Relaxed structures from a DFT study of these cases:
- an O vacancy with added NH near the interface of amorphous Al2O3 on amorphous InGa3Zn2O8
- an O vacancy near the interface of amorphous Al2O3 on amorphous InGa3Zn2O8

They can include metastable forms and reference structures, such as a clean host or a free molecule. Learned potentials proposed many of the starting structures, and made any amorphous part.

A periodic cell (Al52Ga30HIn10NO157Zn20, charge +2), relaxed in r2SCAN:
271
Lattice="11 0 0 0 11 0 0 0 25.3497" pbc="T T T"
Ga 8.357 3.879 0.22
O 7.863 9.379 0.231
O 0.278 9.903 0.296
In 2.511 3.896 0.433
Zn 7.567 0.338 0.72
Zn 3.597 0.666 0.689
O 5.588 7.178 0.696
Ga 9.582 9.091 0.929
Ga 5.534 5.224 0.968
Ga 3.426 7.33 1.022
O 8.939 5.444 1.139
O 5.786 3.196 1.216
O 3.675 5.456 1.184
In 10.969 6.184 1.233
O 1.507 7.72 1.21
O 8.976 2.799 1.608
O 2.981 2.284 1.679
Zn 10.923 2.869 1.691
O 3.283 10.092 1.741
O 0.358 0.988 1.785
Zn 1.431 9.699 1.916
O 8.978 10.555 2.139
O 6.265 0.354 2.181
O 0.764 4.471 2.331
O 9.852 7.786 2.323
Ga 6.018 2.092 2.624
Zn 8.281 6.399 2.725
O 5.992 5.51 2.81
O 3.926 7.803 2.804
O 7.241 7.988 3.085
Ga 10.274 0.378 3.171
Zn 8.68 3.658 3.259
Ga 5.613 7.28 3.374
Ga 2.791 1.996 3.455
Ga 3.841 9.86 3.461
In 7.275 10.004 3.452
O 0.359 9.823 3.613
O 4.619 2.533 3.866
Zn 4.727 4.563 3.87
O 0.929 6.721 3.91
O 7.252 2.459 3.961
Ga 10.681 8.068 3.958
O 2.846 0.337 4.149
Ga 1.24 4.819 4.079
O 9.975 1.858 4.306
O 8.73 5.237 4.269
Zn 2.77 7.145 4.332
O 5.414 9.759 4.395
O 1.732 2.952 4.578
O 3.093 5.219 4.708
O 8.639 10.676 4.92
O 2.956 8.907 5.068
Zn 1.586 10.324 5.137
Ga 8.277 1.512 5.223
O 5.205 7.225 5.213
Ga 5.476 2.44 5.552
O 5.875 4.263 5.601
O 10.007 7.99 5.644
Zn 10.704 2.891 5.842
O 0.492 4.695 5.833
Ga 4.639 8.868 5.982
O 6.63 1.132 6.129
In 7.792 4.982 6.127
Zn 4.781 5.829 6.395
O 8.706 2.882 6.531
In 2.418 3.867 6.519
Zn 10.711 6.322 6.571
O 4.045 2.479 6.748
In 9.085 9.558 6.67
O 0.507 10.307 6.687
O 4.543 10.461 7.006
O 7.061 9.132 7.192
O 0.94 2.459 7.437
Ga 6.322 10.807 7.443
O 9.12 5.744 7.457
O 1.253 7.065 7.515
Zn 1.504 0.586 7.745
O 6.276 5.872 7.719
O 3.578 5.132 7.768
O 4.213 8.046 7.806
Ga 0.803 8.77 7.772
O 8.781 0.236 8.051
Ga 4.43 1.931 8.448
In 8.071 2.212 8.487
O 10.074 8.93 8.537
O 6.144 1.253 8.705
Zn 2.817 6.775 8.715
Ga 3.857 9.793 8.672
In 6.178 7.796 8.753
O 3.143 0.75 8.889
O 2.012 9.562 8.862
Ga 5.226 4.892 8.955
Ga 0.342 2.748 9.195
Zn 8.843 5.213 9.243
O 7.061 4.067 9.441
O 9.62 3.271 9.521
O 5.546 9.749 9.551
O 0.223 0.883 9.686
O 4.46 3.31 9.68
Ga 9.603 10.875 9.72
O 1.569 3.954 9.857
O 4.8 6.367 9.997
O 7.777 7.276 9.962
Ga 9.485 7.935 9.981
Zn 1.904 0.062 10.346
H 7.055 3.885 10.401
O 10.044 6.258 10.449
Zn 6.34 0.237 10.543
O 8.242 1.014 10.525
O 2.073 6.965 10.627
Ga 3.033 3.342 10.851
O 9.768 9.495 11.026
In 0.752 5.426 11.228
O 3.022 9.801 11.256
O 2.444 1.723 11.509
In 9.219 2.491 11.719
Zn 7.823 6.324 11.762
Ga 4.401 6.403 11.796
Ga 2.187 8.328 11.898
O 5.358 0.989 12.024
O 3.483 4.698 12.044
O 10.897 3.628 12.093
O 8 4.364 12.101
O 6.07 6.906 12.428
Zn 3.739 0.106 12.497
O 10.358 0.995 12.823
Ga 1.134 1.446 12.831
Ga 9.863 9.123 12.876
O 3.485 7.518 12.992
O 8.511 7.839 12.959
O 0.636 8.353 13.002
O 0.725 5.666 13.328
Ga 6.233 1.816 13.377
Ga 6.76 8.257 13.548
O 2.055 10.985 13.5
O 8.097 2.056 13.623
N 6.008 3.685 13.658
Zn 4.137 4.132 13.749
O 6.6 10.055 13.78
Al 0.196 4.079 13.864
Al 7.898 4.082 13.876
O 1.392 2.77 14.008
Al 0.751 7.097 14.297
O 9.729 10.016 14.475
Ga 9.485 0.921 14.612
O 9.566 4.019 14.586
O 7.57 5.643 14.764
Al 3.777 7.525 14.835
O 4.223 5.726 15.002
O 5.553 1.365 15.102
O 5.805 7.624 15.089
O 3.453 9.315 15.118
Al 2.087 10.466 15.164
O 2.131 6.855 15.311
O 10.381 7.305 15.35
Al 6.524 10.844 15.33
O 3.325 3.446 15.497
Al 5.923 5.8 15.56
Al 8.826 6.517 15.736
Al 1.533 2.519 15.803
O 0.862 4.304 15.822
Al 2.567 5.158 15.848
O 8.107 0.379 15.933
O 10.601 1.912 15.879
O 2.372 0.968 16.034
Al 10.002 9.008 15.994
O 0.746 9.669 16.046
Al 4.82 2.69 16.147
O 8.31 8.221 16.108
Al 9.886 3.575 16.385
O 5.91 4.104 16.362
O 5.807 9.809 16.535
Al 6.637 8.204 16.746
Al 4.144 9.366 16.766
O 9.076 5.195 16.924
O 8.184 2.887 16.95
O 4.145 7.653 17.037
O 6.742 6.346 17.16
Al 7.396 4.443 17.339
Al 8.063 1.229 17.49
O 2.665 5.305 17.598
O 4.415 1.977 17.663
O 2.987 10.218 17.658
O 1.652 2.587 17.756
Al 1.238 9.639 17.778
Al 2.787 1.05 17.918
Al 2.958 6.978 18.147
O 10.281 9.132 18.091
O 10.436 3.487 18.192
O 1.501 7.971 18.244
O 6.634 0.632 18.335
Al 1.31 4.34 18.365
O 9.466 0.832 18.492
Al 0.03 1.816 18.533
O 6.936 8.526 18.473
O 1.007 0.231 18.579
O 0.237 5.739 18.613
Al 7.347 6.825 18.935
Al 10.853 7.449 18.948
Al 9.569 5.062 18.955
O 7.606 4.789 19.07
O 9.1 6.873 19.077
Al 5.239 1.578 19.216
Al 9.554 10.258 19.346
Al 6.478 10.072 19.37
O 3.502 0.964 19.666
O 4.829 9.357 19.666
O 3.562 6.797 19.777
O 6.063 2.919 20.143
O 1.996 4.243 20.079
O 6.06 6.444 20.101
O 0.576 1.912 20.247
O 8.055 10.076 20.228
Al 1.09 0.163 20.479
Al 6.239 4.702 20.537
O 5.801 0.464 20.624
Al 4.99 7.823 20.638
O 2.219 9.76 20.598
O 9.873 4.704 20.68
O 0.276 7.508 20.682
Al 3.898 10.508 20.682
Al 3.041 5.499 20.825
O 10.547 10.319 20.769
Al 1.407 3.032 21.26
O 4.464 4.612 21.409
Al 6.662 1.813 21.497
Al 1.826 8.179 21.547
Al 0.124 5.82 21.553
O 6.344 8.587 21.622
O 1.882 6.272 21.907
O 3.686 8.185 21.898
Al 7.708 9.589 21.904
O 8.343 2.347 21.969
O 7.276 4.883 22.038
Al 8.952 4.198 22.144
O 1.099 0.418 22.275
O 2.779 2.447 22.267
O 0.516 4 22.4
O 4.01 10.933 22.495
Al 10.72 10.192 22.601
Al 4.218 3.394 22.677
O 9.194 9.066 22.724
O 9.863 6.039 22.779
O 7.195 0.116 22.851
O 5.707 2.456 22.854
O 0.914 8.843 23.046
Al 2.571 0.822 23.059
O 5.09 6.404 23.424
Al 8.543 1.382 23.473
Al 6.668 5.769 23.455
Al 4.288 7.926 23.508
Al 5.468 10.824 23.541
Al 9.327 7.482 23.557
O 10.035 0.485 23.887
O 9.327 3.747 23.936
Al 0.092 3.968 24.077
O 7.657 7.122 24.05
O 5.471 9.153 24.141
O 4.107 3.505 24.436
O 2.154 0.548 24.712
O 2.959 8.018 24.657
Al 5.756 2.608 24.779
O 6.689 4.58 24.829
Al 1.133 8.399 24.796
O 5.171 0.876 24.919
O 7.583 1.93 24.873
O 0.973 5.171 24.999
O 10.345 7.71 24.995
O 0.564 2.6 25.096
Al 6.656 8.204 25.077
Al 0.448 0.755 25.25

A periodic cell (Al52Ga30HIn10NO157Zn20, charge +2), relaxed in r2SCAN:
271
Lattice="11 0 0 0 11 0 0 0 25.3497" pbc="T T T"
Ga 8.347 3.887 0.221
O 7.855 9.385 0.223
O 0.266 9.903 0.29
In 2.502 3.898 0.438
Zn 7.55 0.34 0.728
Zn 3.587 0.665 0.695
O 5.574 7.172 0.666
Ga 9.57 9.096 0.931
Ga 5.524 5.225 0.98
Ga 3.413 7.332 1.027
O 8.924 5.456 1.145
O 5.778 3.205 1.216
O 3.665 5.46 1.179
In 10.964 6.189 1.248
O 1.498 7.725 1.212
O 8.975 2.821 1.609
O 2.969 2.281 1.677
Zn 10.922 2.861 1.697
O 3.275 10.079 1.727
O 0.34 0.979 1.784
Zn 1.416 9.716 1.915
O 8.961 10.562 2.132
O 6.248 0.366 2.192
O 0.755 4.466 2.327
O 9.838 7.793 2.324
Ga 6.017 2.11 2.633
Zn 8.266 6.403 2.741
O 5.987 5.528 2.815
O 3.923 7.798 2.804
O 7.227 7.998 3.072
Ga 10.249 0.383 3.182
Zn 8.693 3.675 3.272
Ga 5.605 7.293 3.412
Ga 3.835 9.845 3.449
Ga 2.798 2.008 3.459
In 7.263 10.014 3.458
O 0.345 9.831 3.607
O 7.259 2.488 3.948
O 4.617 2.556 3.865
Zn 4.734 4.591 3.903
O 0.905 6.716 3.894
Ga 10.672 8.074 3.96
O 2.864 0.337 4.13
Ga 1.228 4.808 4.078
O 9.968 1.885 4.296
O 8.719 5.256 4.287
Zn 2.749 7.134 4.326
O 5.404 9.707 4.386
O 1.725 2.945 4.581
O 3.069 5.217 4.682
O 8.649 10.703 4.894
O 2.933 8.9 5.054
Zn 1.587 10.344 5.113
Ga 8.267 1.54 5.223
O 5.179 7.194 5.237
Ga 5.453 2.456 5.561
O 5.871 4.269 5.624
O 10.002 8.007 5.648
O 0.472 4.692 5.826
Zn 10.686 2.888 5.865
Ga 4.603 8.842 5.988
O 6.603 1.122 6.069
In 7.796 4.982 6.162
O 8.691 2.892 6.538
In 2.413 3.875 6.522
Zn 4.779 5.821 6.472
Zn 10.707 6.324 6.567
O 4.022 2.453 6.742
In 9.086 9.596 6.656
O 0.517 10.325 6.662
O 4.52 10.44 6.994
O 7.062 9.159 7.18
O 0.946 2.448 7.428
Ga 6.299 10.822 7.387
O 9.14 5.751 7.49
O 1.248 7.067 7.502
Zn 1.546 0.581 7.722
O 6.31 5.903 7.727
Ga 0.822 8.779 7.73
O 3.556 5.109 7.767
O 4.194 8.028 7.809
O 8.801 0.284 8.016
Ga 4.428 1.945 8.452
In 8.028 2.253 8.539
O 10.094 8.969 8.512
O 6.127 1.218 8.68
Zn 2.818 6.707 8.706
In 6.164 7.819 8.743
Ga 3.848 9.787 8.675
O 2.005 9.578 8.836
O 3.147 0.756 8.896
Ga 5.475 4.831 9.072
Ga 0.372 2.719 9.188
Zn 8.804 5.121 9.247
O 7.143 4.014 9.469
O 9.664 3.221 9.557
O 5.503 9.722 9.578
O 0.233 0.871 9.704
O 4.481 3.311 9.68
Ga 9.622 10.849 9.664
O 1.574 3.946 9.864
Ga 9.523 7.943 9.929
O 4.862 6.324 10.011
O 7.771 7.449 9.97
Zn 1.901 0.054 10.345
Zn 6.344 0.205 10.519
O 8.251 0.942 10.521
O 9.96 6.245 10.475
O 2.02 6.942 10.593
Ga 3.057 3.355 10.844
O 9.843 9.484 11.005
In 0.703 5.401 11.205
O 3 9.777 11.245
H 7.372 4.186 11.412
O 2.465 1.73 11.508
In 9.291 2.372 11.682
Zn 7.912 6.507 11.713
Ga 4.467 6.379 11.806
Ga 2.188 8.286 11.872
O 5.367 0.945 12.012
O 10.882 3.598 12.101
O 8.056 4.447 12.068
O 3.51 4.697 12.052
Zn 3.751 0.068 12.476
O 6.126 6.892 12.452
O 10.399 0.943 12.845
Ga 1.172 1.444 12.834
Ga 9.905 9.165 12.86
O 3.511 7.501 12.963
O 8.545 7.885 13.002
O 0.657 8.352 13.007
O 0.692 5.657 13.309
Ga 6.213 1.792 13.365
O 2.085 10.982 13.503
O 8.1 2.068 13.562
Ga 6.778 8.261 13.577
N 5.974 3.644 13.673
Zn 4.12 4.109 13.761
O 6.596 10.055 13.796
Al 0.181 4.067 13.857
Al 7.859 4.053 13.879
O 1.39 2.771 14.015
Al 0.739 7.085 14.285
O 9.736 10.015 14.485
Ga 9.497 0.913 14.621
O 9.542 4.016 14.568
O 7.556 5.624 14.764
Al 3.774 7.511 14.808
O 4.219 5.717 15.005
O 5.55 1.353 15.11
O 5.8 7.616 15.097
O 3.453 9.295 15.118
Al 2.091 10.454 15.162
O 2.127 6.843 15.287
Al 6.518 10.842 15.342
O 10.381 7.291 15.354
O 3.307 3.442 15.52
Al 5.913 5.79 15.57
Al 8.819 6.508 15.726
Al 1.534 2.518 15.807
O 0.84 4.302 15.823
Al 2.558 5.154 15.849
O 8.104 0.393 15.924
O 10.595 1.916 15.879
O 2.36 0.958 16.037
Al 10.005 8.994 15.989
O 0.75 9.656 16.046
Al 4.821 2.691 16.141
O 8.305 8.214 16.103
Al 9.888 3.583 16.378
O 5.899 4.107 16.393
O 5.805 9.802 16.545
Al 6.634 8.196 16.75
Al 4.142 9.349 16.764
O 8.184 2.891 16.947
O 9.074 5.196 16.924
O 4.148 7.643 17.056
O 6.745 6.344 17.166
Al 7.394 4.443 17.344
Al 8.064 1.234 17.486
O 2.65 5.305 17.6
O 4.412 1.969 17.657
O 2.989 10.21 17.657
O 1.647 2.583 17.758
Al 1.238 9.634 17.777
Al 2.787 1.044 17.913
O 10.277 9.126 18.092
O 10.433 3.486 18.194
Al 2.954 6.973 18.153
O 6.636 0.633 18.333
O 1.497 7.967 18.25
Al 1.302 4.334 18.368
O 9.464 0.828 18.489
Al 0.029 1.812 18.531
O 6.938 8.524 18.477
O 1.005 0.225 18.579
O 0.233 5.736 18.625
Al 7.344 6.822 18.938
Al 10.848 7.448 18.948
Al 9.564 5.057 18.96
O 7.607 4.786 19.075
O 9.097 6.87 19.085
Al 5.235 1.578 19.21
Al 9.549 10.254 19.344
Al 6.477 10.073 19.364
O 3.498 0.962 19.663
O 4.83 9.353 19.675
O 3.558 6.792 19.784
O 6.055 2.918 20.143
O 1.99 4.239 20.082
O 6.056 6.441 20.102
O 0.569 1.908 20.246
O 8.049 10.077 20.23
Al 1.086 0.159 20.477
Al 6.236 4.7 20.537
O 5.795 0.463 20.62
Al 4.984 7.816 20.641
O 2.219 9.758 20.601
O 9.867 4.697 20.685
O 0.271 7.505 20.685
Al 3.898 10.512 20.682
Al 3.034 5.493 20.828
O 10.544 10.312 20.766
Al 1.398 3.027 21.263
O 4.458 4.611 21.415
Al 6.654 1.81 21.497
Al 0.116 5.813 21.557
Al 1.821 8.181 21.551
O 6.342 8.58 21.626
O 1.874 6.273 21.905
O 3.681 8.18 21.902
Al 7.703 9.591 21.906
O 8.334 2.347 21.971
O 7.269 4.881 22.039
Al 8.942 4.194 22.147
O 1.093 0.415 22.273
O 2.772 2.443 22.267
O 0.513 4.001 22.404
O 4.004 10.932 22.496
Al 10.714 10.193 22.601
Al 4.21 3.389 22.679
O 9.188 9.067 22.724
O 7.187 0.118 22.849
O 9.855 6.04 22.778
O 5.699 2.451 22.856
O 0.906 8.841 23.046
Al 2.564 0.819 23.061
O 5.085 6.41 23.413
Al 8.534 1.383 23.477
Al 6.664 5.768 23.456
Al 4.28 7.932 23.516
Al 5.461 10.831 23.545
Al 9.323 7.483 23.559
O 10.027 0.487 23.882
O 9.319 3.75 23.937
O 7.651 7.123 24.046
Al 0.085 3.969 24.082
O 5.466 9.156 24.137
O 4.098 3.505 24.436
O 2.146 0.545 24.713
O 2.948 8.017 24.657
Al 5.747 2.611 24.783
O 6.68 4.582 24.828
Al 1.122 8.399 24.8
O 5.164 0.878 24.924
O 7.575 1.931 24.877
O 0.96 5.174 25.004
O 10.336 7.709 24.998
O 0.558 2.598 25.095
Al 6.652 8.208 25.073
Al 0.438 0.755 25.251

A periodic cell (Al52Ga30HIn10NO157Zn20, charge +2), relaxed in r2SCAN:
271
Lattice="11 0 0 0 11 0 0 0 25.3497" pbc="T T T"
Ga 8.324 3.873 0.22
O 7.841 9.382 0.218
O 0.256 9.901 0.285
In 2.48 3.901 0.455
O 5.546 7.18 0.643
Zn 7.548 0.335 0.71
Zn 3.573 0.65 0.694
Ga 9.564 9.089 0.919
Ga 5.508 5.227 0.979
Ga 3.417 7.342 1.017
O 8.931 5.442 1.119
O 5.777 3.202 1.218
O 3.654 5.465 1.171
In 10.969 6.186 1.232
O 1.497 7.726 1.199
O 8.962 2.805 1.603
O 2.971 2.269 1.667
Zn 10.906 2.841 1.704
O 3.289 10.039 1.698
O 0.341 0.965 1.795
Zn 1.421 9.722 1.901
O 8.972 10.559 2.106
O 6.25 0.351 2.181
O 0.771 4.445 2.289
O 9.843 7.784 2.305
Ga 6.027 2.095 2.623
Zn 8.269 6.374 2.718
O 6.001 5.529 2.798
O 3.943 7.779 2.804
O 7.247 7.975 3.045
Ga 10.247 0.357 3.197
Zn 8.704 3.635 3.28
Ga 2.824 1.99 3.448
Ga 5.627 7.288 3.435
Ga 3.868 9.797 3.418
In 7.286 9.994 3.423
O 0.372 9.82 3.603
O 0.935 6.701 3.841
O 4.634 2.546 3.854
Zn 4.769 4.582 3.905
Ga 10.705 8.055 3.923
O 7.265 2.455 3.951
Ga 1.241 4.794 4.037
O 2.927 0.309 4.092
O 9.976 1.887 4.288
O 8.733 5.234 4.26
Zn 2.771 7.105 4.329
O 5.441 9.624 4.348
O 1.728 2.918 4.554
O 3.076 5.188 4.624
O 8.709 10.68 4.831
O 2.979 8.864 5.053
Zn 1.655 10.33 5.083
Ga 8.292 1.506 5.227
O 5.221 7.13 5.262
Ga 5.501 2.423 5.536
O 5.902 4.246 5.606
O 10.041 7.976 5.607
O 0.473 4.695 5.774
Zn 10.707 2.885 5.858
O 6.625 1.052 6.025
Ga 4.656 8.797 5.979
In 7.832 4.944 6.139
O 8.706 2.876 6.528
In 2.442 3.867 6.458
Zn 4.829 5.761 6.536
Zn 10.762 6.326 6.563
In 9.107 9.544 6.589
O 4.067 2.446 6.716
O 0.665 10.342 6.667
O 4.574 10.399 6.971
O 7.098 9.113 7.129
O 1.015 2.483 7.388
O 9.188 5.722 7.449
Ga 6.352 10.788 7.399
O 1.292 7.092 7.481
Zn 1.627 0.626 7.717
O 3.476 5.131 7.703
Ga 0.936 8.82 7.732
O 6.38 5.799 7.756
O 4.274 7.987 7.813
O 8.863 0.26 7.892
Ga 4.498 1.967 8.424
O 10.164 8.973 8.415
In 8.142 2.219 8.55
O 6.205 1.245 8.642
Zn 2.851 6.705 8.681
In 6.246 7.779 8.712
Ga 3.927 9.758 8.661
O 3.244 0.733 8.856
O 2.114 9.471 8.951
Ga 0.496 2.701 9.173
Ga 5.722 4.796 9.23
Zn 9.013 5.072 9.243
O 0.385 0.809 9.542
O 9.788 3.16 9.516
O 5.625 9.736 9.502
Ga 9.769 10.767 9.495
O 7.347 3.988 9.603
O 4.574 3.336 9.655
O 1.667 3.932 9.9
O 7.918 7.367 9.858
Ga 9.665 7.897 9.852
O 5.033 6.303 10.032
O 10.308 6.243 10.182
Zn 2.1 0.091 10.385
O 8.374 0.842 10.398
Zn 6.411 0.24 10.485
O 2.335 6.893 10.727
Ga 3.171 3.344 10.863
O 9.947 9.436 10.866
In 0.816 5.362 11.226
H 7.723 4.456 11.327
O 3.175 9.793 11.325
O 2.508 1.755 11.48
In 9.508 2.031 11.678
Ga 4.287 6.494 11.726
Zn 7.716 6.878 11.706
Ga 2.2 8.386 11.927
O 5.478 1.002 11.977
O 10.748 3.581 12.093
O 3.564 4.702 12.073
O 8.12 4.952 12.081
O 5.943 7.162 12.427
O 10.725 0.472 12.467
Ga 1.383 1.23 12.85
Ga 9.991 9.521 12.758
Zn 4.202 10.698 12.752
O 8.389 8.339 12.914
O 0.617 8.394 12.984
O 3.433 7.551 13.061
Ga 6.371 1.811 13.34
O 0.623 5.611 13.299
O 8.268 1.615 13.422
N 6.205 3.66 13.602
Ga 6.638 8.424 13.611
O 2.384 10.909 13.599
Zn 4.363 4.202 13.731
Al 0.079 3.995 13.831
Al 7.883 4.455 13.777
O 6.045 10.159 13.864
O 1.156 2.576 14.016
Al 0.679 7.081 14.236
O 9.738 10.119 14.538
O 9.416 3.964 14.553
Ga 9.308 0.897 14.839
O 7.53 5.855 14.783
Al 3.712 7.516 14.863
O 4.237 5.756 15.006
O 5.501 1.507 15.099
O 5.796 7.723 15.19
O 2.058 6.805 15.269
O 10.323 7.314 15.321
O 3.444 9.247 15.273
Al 2.14 10.435 15.26
O 3.265 3.469 15.416
Al 6.261 10.94 15.437
O 0.761 4.256 15.74
Al 5.887 5.923 15.669
Al 1.455 2.5 15.794
Al 2.494 5.126 15.796
Al 8.767 6.609 15.851
O 7.898 0.378 16.002
O 10.466 1.895 15.964
Al 10.025 9.025 15.958
O 2.31 0.979 16.076
O 0.743 9.653 16.078
Al 4.761 2.792 16.161
O 8.33 8.335 16.186
Al 9.793 3.582 16.386
O 5.847 4.216 16.438
O 5.72 9.848 16.676
Al 6.667 8.307 16.815
O 9.022 5.196 16.921
Al 4.098 9.275 16.936
O 8.1 2.889 16.997
O 4.114 7.558 17.123
O 6.799 6.436 17.201
Al 7.348 4.452 17.383
Al 7.961 1.244 17.561
O 2.578 5.257 17.559
O 4.353 2.03 17.667
O 2.918 10.227 17.688
O 1.577 2.599 17.752
Al 1.183 9.632 17.831
Al 2.727 1.07 17.927
O 10.368 3.498 18.2
Al 2.882 6.902 18.17
O 10.281 9.136 18.16
O 1.471 7.953 18.264
O 6.548 0.658 18.404
Al 1.253 4.324 18.393
O 9.398 0.828 18.499
Al 10.959 1.82 18.53
O 0.946 0.248 18.591
O 0.199 5.738 18.63
O 6.93 8.568 18.553
Al 9.533 5.062 18.982
Al 7.322 6.854 18.985
Al 10.823 7.452 18.978
O 7.572 4.803 19.104
O 9.074 6.875 19.093
Al 5.162 1.604 19.234
Al 9.512 10.267 19.372
Al 6.418 10.092 19.454
O 4.746 9.366 19.631
O 3.437 0.985 19.672
O 3.51 6.764 19.793
O 1.961 4.241 20.096
O 6.014 6.451 20.115
O 0.516 1.93 20.247
O 6.015 2.923 20.162
O 8.018 10.155 20.269
Al 1.038 0.182 20.488
Al 6.197 4.707 20.557
Al 4.934 7.833 20.616
O 2.163 9.771 20.601
O 5.708 0.467 20.661
O 9.845 4.703 20.698
O 0.241 7.499 20.709
Al 3.844 10.521 20.687
O 10.506 10.331 20.792
Al 2.999 5.49 20.866
Al 1.367 3.024 21.273
O 4.43 4.611 21.435
Al 6.621 1.804 21.511
Al 0.095 5.811 21.584
Al 1.783 8.187 21.558
O 6.301 8.648 21.553
O 1.849 6.277 21.941
O 3.649 8.197 21.886
Al 7.676 9.613 21.925
O 8.303 2.356 21.962
O 7.242 4.888 22.046
Al 8.913 4.197 22.151
O 1.056 0.445 22.282
O 2.746 2.449 22.276
O 0.491 4.003 22.411
O 3.955 10.928 22.508
Al 10.683 10.207 22.616
Al 4.183 3.389 22.697
O 9.158 9.069 22.733
O 9.822 6.026 22.796
O 7.159 0.141 22.855
O 5.671 2.452 22.868
O 0.883 8.861 23.048
Al 2.53 0.827 23.072
O 5.063 6.424 23.392
Al 8.524 1.42 23.481
Al 6.638 5.774 23.461
Al 4.258 7.945 23.498
Al 5.429 10.843 23.535
Al 9.3 7.483 23.561
O 9.997 0.493 23.895
O 9.297 3.711 23.931
O 7.624 7.133 24.036
Al 0.063 3.957 24.087
O 5.457 9.163 24.11
O 4.077 3.506 24.45
O 2.936 8.027 24.644
O 2.123 0.541 24.722
Al 5.721 2.607 24.792
O 6.662 4.594 24.831
Al 1.113 8.405 24.795
O 5.144 0.875 24.926
O 7.55 1.941 24.881
O 0.947 5.169 24.989
O 10.326 7.709 24.989
O 0.537 2.591 25.101
Al 6.631 8.219 25.063
Al 0.419 0.751 25.262
